Relaxed structures: F-43m YPtSb(110) on F-43m ZnSe(110)

3 cells of YPtSb(110) on 4 of ZnSe(110), with [1-1-2] along [1-10]; the film is strained by −0.7% and −0.7% in the plane and +0.8% along its normal. The learned potential PET-MAD placed the film on the substrate, for up to three pairs of terminations. DFT then relaxed up to 6 Å on each side of the interface, with the rest of the substrate held and the rest of the film rigid, and the same atoms of each slab alone.

The interface (30 Pt, 30 Sb, 40 Se, 30 Y and 40 Zn atoms), relaxed in r2SCAN+rVV10:
170
Lattice="7.9828 0 0 0 11.2894 0 0 0 56" pbc="T T F"
Se 3.988 4.357 7.207
Se 7.98 4.357 7.207
Se 3.988 10.001 7.207
Se 7.98 10.001 7.207
Zn 1.991 3.236 7.839
Zn 5.983 3.236 7.839
Zn 1.991 8.88 7.839
Zn 5.983 8.88 7.839
Zn 0.001 5.633 9.276
Zn 3.992 5.633 9.276
Zn 0.001 11.277 9.276
Zn 3.992 11.277 9.276
Se 1.995 1.408 9.377
Se 5.987 1.408 9.377
Se 1.995 7.052 9.377
Se 5.987 7.052 9.377
Se 0.001 4.252 11.332
Se 3.992 4.252 11.332
Se 0.001 9.897 11.332
Se 3.992 9.897 11.332
Zn 1.997 2.833 11.375
Zn 5.989 2.833 11.375
Zn 1.997 8.478 11.375
Zn 5.989 8.478 11.375
Zn 0 0 13.345
Zn 3.991 0 13.345
Se 1.996 1.411 13.345
Se 5.987 1.411 13.345
Zn 0 5.645 13.345
Zn 3.991 5.645 13.345
Se 1.996 7.056 13.345
Se 5.987 7.056 13.345
Zn 1.996 2.822 15.341
Zn 5.987 2.822 15.341
Se 0 4.234 15.341
Se 3.991 4.234 15.341
Zn 1.996 8.467 15.341
Zn 5.987 8.467 15.341
Se 0 9.878 15.341
Se 3.991 9.878 15.341
Zn 0 0 17.337
Zn 3.991 0 17.337
Se 1.996 1.411 17.337
Se 5.987 1.411 17.337
Zn 0 5.645 17.337
Zn 3.991 5.645 17.337
Se 1.996 7.056 17.337
Se 5.987 7.056 17.337
Zn 1.996 2.822 19.332
Zn 5.987 2.822 19.332
Se 0 4.234 19.332
Se 3.991 4.234 19.332
Zn 1.996 8.467 19.332
Zn 5.987 8.467 19.332
Se 0 9.878 19.332
Se 3.991 9.878 19.332
Se 1.999 1.272 21.208
Se 5.99 1.373 21.28
Zn 3.961 5.669 21.326
Zn 0.065 5.763 21.259
Se 5.975 7.045 21.34
Se 2.038 7.17 21.402
Zn 4.035 11.211 21.385
Zn 7.945 11.207 21.38
Zn 1.969 2.824 23.012
Zn 6.037 2.948 23.114
Se 0.066 4.316 23.223
Se 3.939 4.224 23.286
Se 7.885 9.754 23.38
Zn 5.929 8.27 23.455
Zn 2.031 8.585 23.455
Se 4.091 9.918 23.49
Se 1.9 1.214 24.934
Zn 7.682 0.011 25.228
Se 6.147 1.895 25.228
Zn 4.252 0.389 25.333
Zn 0.678 3.721 25.531
Zn 3.893 5.251 25.542
Se 5.851 6.865 25.502
Se 2.25 7.176 25.517
Y 3.951 8.556 27.416
Y 6.445 4.887 27.511
Sb 6.672 10.496 27.613
Y 1.306 1.33 27.654
Sb 3.783 3.332 27.667
Pt 3.99 0.041 27.825
Pt 1.122 4.098 27.887
Sb 1.062 6.768 27.889
Pt 6.612 7.791 27.904
Y 5.217 1.262 29.937
Pt 2.62 7.844 29.909
Pt 7.894 0.343 29.98
Sb 7.869 3.148 30.047
Pt 5.251 4.077 29.998
Sb 5.242 6.886 30.009
Sb 2.559 10.623 29.977
Y 2.602 5.03 30.092
Y 7.91 8.811 30.079
Pt 3.894 0.313 32.339
Y 1.221 1.246 32.341
Sb 3.893 3.135 32.341
Pt 1.233 4.076 32.339
Y 6.543 5.009 32.341
Sb 1.232 6.898 32.341
Pt 6.555 7.84 32.339
Y 3.882 8.772 32.341
Sb 6.554 10.662 32.341
Pt 7.886 0.313 34.679
Y 5.213 1.246 34.68
Sb 7.885 3.135 34.68
Pt 5.225 4.076 34.679
Y 2.552 5.009 34.68
Sb 5.224 6.898 34.68
Pt 2.564 7.84 34.679
Y 7.874 8.772 34.68
Sb 2.563 10.662 34.68
Pt 3.894 0.313 37.019
Y 1.221 1.246 37.02
Sb 3.893 3.135 37.02
Pt 1.233 4.076 37.019
Y 6.543 5.009 37.02
Sb 1.232 6.898 37.02
Pt 6.555 7.84 37.019
Y 3.882 8.772 37.02
Sb 6.554 10.662 37.02
Pt 7.886 0.313 39.358
Y 5.213 1.246 39.359
Sb 7.885 3.135 39.36
Pt 5.225 4.076 39.358
Y 2.552 5.009 39.359
Sb 5.224 6.898 39.36
Pt 2.564 7.84 39.358
Y 7.874 8.772 39.359
Sb 2.563 10.662 39.36
Pt 3.894 0.313 41.698
Y 1.221 1.246 41.699
Sb 3.893 3.135 41.699
Pt 1.233 4.076 41.698
Y 6.543 5.009 41.699
Sb 1.232 6.898 41.699
Pt 6.555 7.84 41.698
Y 3.882 8.772 41.699
Sb 6.554 10.662 41.699
Pt 7.886 0.313 44.038
Y 5.213 1.246 44.039
Sb 7.885 3.135 44.039
Pt 5.225 4.076 44.038
Y 2.552 5.009 44.039
Sb 5.224 6.898 44.039
Pt 2.564 7.84 44.038
Y 7.874 8.772 44.039
Sb 2.563 10.662 44.039
Pt 3.922 0.332 46.39
Y 1.24 1.258 46.365
Sb 3.883 3.128 46.367
Pt 1.261 4.096 46.39
Y 6.562 5.022 46.365
Sb 1.222 6.891 46.367
Pt 6.583 7.859 46.39
Y 3.901 8.785 46.365
Sb 6.543 10.654 46.367
Pt 7.915 0.336 48.519
Pt 5.254 4.099 48.519
Pt 2.593 7.862 48.519
Y 5.207 1.24 48.715
Y 2.546 5.003 48.715
Y 7.868 8.766 48.715
Sb 7.882 3.134 48.811
Sb 5.221 6.897 48.811
Sb 2.56 10.66 48.811

The strained slab of F-43m YPtSb(110) alone (30 Pt, 30 Sb and 30 Y atoms), relaxed in r2SCAN+rVV10:
90
Lattice="7.9828 0 0 0 11.2894 0 0 0 34.56" pbc="T T F"
Sb 3.919 3.103 6.64
Sb 1.258 6.866 6.64
Sb 6.58 10.629 6.64
Y 1.225 1.199 6.778
Y 6.547 4.962 6.778
Y 3.886 8.725 6.778
Pt 3.897 0.265 6.982
Pt 1.236 4.027 6.982
Pt 6.558 7.791 6.982
Pt 7.939 0.305 9.11
Y 5.23 1.21 9.086
Sb 7.868 3.075 9.095
Pt 5.278 4.069 9.11
Y 2.569 4.973 9.086
Sb 5.207 6.838 9.095
Pt 2.617 7.832 9.11
Y 7.891 8.736 9.086
Sb 2.546 10.601 9.095
Pt 3.905 0.273 11.432
Y 1.232 1.206 11.433
Sb 3.904 3.095 11.434
Pt 1.244 4.036 11.432
Y 6.554 4.969 11.433
Sb 1.243 6.858 11.434
Pt 6.566 7.799 11.432
Y 3.893 8.732 11.433
Sb 6.565 10.621 11.434
Pt 7.896 0.273 13.772
Y 5.224 1.206 13.773
Sb 7.896 3.095 13.773
Pt 5.236 4.036 13.772
Y 2.562 4.969 13.773
Sb 5.234 6.858 13.773
Pt 2.575 7.799 13.772
Y 7.884 8.732 13.773
Sb 2.574 10.621 13.773
Pt 3.905 0.273 16.112
Y 1.232 1.206 16.113
Sb 3.904 3.095 16.113
Pt 1.244 4.036 16.112
Y 6.554 4.969 16.113
Sb 1.243 6.858 16.113
Pt 6.566 7.799 16.112
Y 3.893 8.732 16.113
Sb 6.565 10.621 16.113
Pt 7.896 0.273 18.451
Y 5.224 1.206 18.452
Sb 7.896 3.095 18.452
Pt 5.236 4.036 18.451
Y 2.562 4.969 18.452
Sb 5.234 6.858 18.452
Pt 2.575 7.799 18.451
Y 7.884 8.732 18.452
Sb 2.574 10.621 18.452
Pt 3.905 0.273 20.791
Y 1.232 1.206 20.792
Sb 3.904 3.095 20.792
Pt 1.244 4.036 20.791
Y 6.554 4.969 20.792
Sb 1.243 6.858 20.792
Pt 6.566 7.799 20.791
Y 3.893 8.732 20.792
Sb 6.565 10.621 20.792
Pt 7.896 0.273 23.13
Y 5.224 1.206 23.132
Sb 7.896 3.095 23.132
Pt 5.236 4.036 23.13
Y 2.562 4.969 23.132
Sb 5.234 6.858 23.132
Pt 2.575 7.799 23.13
Y 7.884 8.732 23.132
Sb 2.574 10.621 23.132
Pt 3.933 0.292 25.483
Y 1.251 1.218 25.458
Sb 3.893 3.087 25.46
Pt 1.272 4.055 25.483
Y 6.573 4.981 25.458
Sb 1.232 6.85 25.46
Pt 6.594 7.818 25.483
Y 3.912 8.744 25.458
Sb 6.554 10.614 25.46
Pt 7.926 0.296 27.612
Pt 5.265 4.059 27.612
Pt 2.604 7.822 27.612
Y 5.218 1.199 27.808
Y 2.557 4.963 27.808
Y 7.879 8.726 27.808
Sb 7.892 3.093 27.904
Sb 5.231 6.856 27.904
Sb 2.571 10.62 27.904
